Relaxed structures: In0.5Ga0.5Sb/In0.0625Al0.5Ga0.4375Sb on In0.25Al0.75Sb(001)

Each layer is strained to the substrate's lattice, and an alloy is one quasirandom cell.

Bulk In0.0625Al0.5Ga0.4375Sb, strained in its (001) plane (8 Al, 7 Ga, 1 In and 16 Sb atoms), relaxed in r2SCAN+rVV10:
32
Lattice="8.8459 0 0 0 8.8459 0 0 0 12.154" pbc="T T T"
Ga 4.429 4.429 0.751
Ga 8.84 4.432 0.75
Al 4.43 8.842 0.755
In 8.843 8.844 0.757
Sb 2.294 0.001 2.349
Sb 2.211 4.424 2.257
Sb 6.634 4.432 2.27
Sb 6.557 8.834 2.36
Al 2.222 2.233 3.814
Al 6.625 2.23 3.819
Al 2.221 6.614 3.811
Ga 6.622 6.61 3.817
Sb 0.001 2.221 5.327
Sb 4.423 2.221 5.341
Sb 4.43 6.623 5.333
Sb 8.835 6.626 5.317
Al 4.425 4.426 6.838
Ga 8.84 4.429 6.838
Al 4.427 8.841 6.849
Al 8.842 8.842 6.846
Sb 2.212 4.43 8.33
Sb 6.631 4.423 8.338
Sb 6.636 0 8.376
Sb 2.211 8.834 8.368
Al 2.223 2.23 9.86
Ga 6.622 2.233 9.858
Ga 2.225 6.61 9.855
Ga 6.623 6.613 9.856
Sb 8.834 2.302 11.329
Sb 0.001 6.551 11.318
Sb 4.435 2.224 11.395
Sb 4.425 6.623 11.383

A superlattice of the two layers (12 Al, 22 Ga, 14 In and 48 Sb atoms), relaxed in r2SCAN:
96
Lattice="8.8459 0 0 0 8.8459 0 0 0 37.3648" pbc="T T T"
Ga 8.821 4.448 0.742
Ga 4.442 4.441 0.783
Ga 4.449 8.825 0.751
In 8.825 8.835 0.796
Sb 2.201 4.432 2.209
Sb 2.329 0.001 2.318
Sb 6.639 4.497 2.291
Sb 6.52 8.767 2.398
Ga 6.595 6.595 3.917
In 6.598 2.245 3.971
In 2.257 2.255 3.961
In 2.247 6.6 3.966
Sb 8.73 6.633 5.471
Sb 0.007 2.205 5.602
Sb 4.537 6.529 5.591
Sb 4.425 2.32 5.723
In 8.81 4.463 7.234
In 4.462 8.807 7.24
In 8.801 8.798 7.238
Ga 4.468 4.467 7.252
Sb 2.312 4.53 8.781
Sb 6.541 4.427 8.896
Sb 2.208 8.737 8.885
Sb 6.633 0.002 9
In 2.245 2.243 10.417
Ga 6.6 2.245 10.439
Ga 2.247 6.6 10.424
Ga 6.606 6.606 10.431
Sb 0.002 6.533 11.868
Sb 8.747 2.314 11.97
Sb 4.428 6.638 11.968
Sb 4.522 2.2 12.071
Ga 4.455 4.454 13.491
Ga 8.808 4.46 13.508
Ga 4.464 8.807 13.536
In 8.813 8.812 13.507
Sb 2.223 4.425 14.925
Sb 2.302 0.002 15.05
Sb 6.614 4.528 15.047
Sb 6.552 8.733 15.169
In 6.596 2.249 16.685
In 2.255 2.26 16.69
In 2.247 6.59 16.686
Ga 6.594 6.586 16.723
Sb 8.762 6.539 18.246
Sb 0 2.311 18.328
Sb 4.43 2.235 18.449
Sb 4.502 6.604 18.364
Ga 4.44 4.444 19.919
Ga 8.825 4.448 19.878
Al 4.442 8.823 19.888
In 8.831 8.825 19.863
Sb 2.2 4.445 21.386
Sb 6.641 4.43 21.426
Sb 2.288 8.827 21.459
Sb 6.562 8.834 21.496
Al 2.217 2.229 22.916
Al 6.627 2.224 22.958
Al 2.216 6.618 22.952
Ga 6.624 6.614 22.956
Sb 0.009 2.218 24.45
Sb 4.412 2.22 24.458
Sb 4.428 6.625 24.464
Sb 8.834 6.629 24.454
Al 4.421 4.423 25.961
Ga 8.841 4.426 25.963
Al 4.423 8.844 25.972
Al 8.843 8.845 25.971
Sb 6.635 0.002 27.493
Sb 2.211 4.429 27.456
Sb 6.63 4.421 27.462
Sb 2.208 8.833 27.488
Al 2.218 2.225 28.976
Ga 6.624 2.229 28.98
Ga 2.221 6.613 28.978
Ga 6.625 6.616 28.978
Sb 0.002 6.555 30.448
Sb 4.43 2.214 30.502
Sb 8.836 2.296 30.451
Sb 4.421 6.631 30.498
In 0.001 0.002 32.048
Al 4.425 0 32.031
Ga 4.425 4.425 31.992
Ga 8.843 4.427 32.023
Sb 2.23 4.415 33.515
Sb 6.615 4.429 33.511
Sb 2.302 0.012 33.643
Sb 6.548 8.838 33.636
Al 6.605 2.246 35.076
Al 2.244 2.251 35.11
Al 2.24 6.599 35.066
Ga 6.602 6.596 35.066
Sb 8.834 6.561 36.514
Sb 8.829 2.298 36.552
Sb 4.432 6.61 36.611
Sb 4.445 2.233 36.653
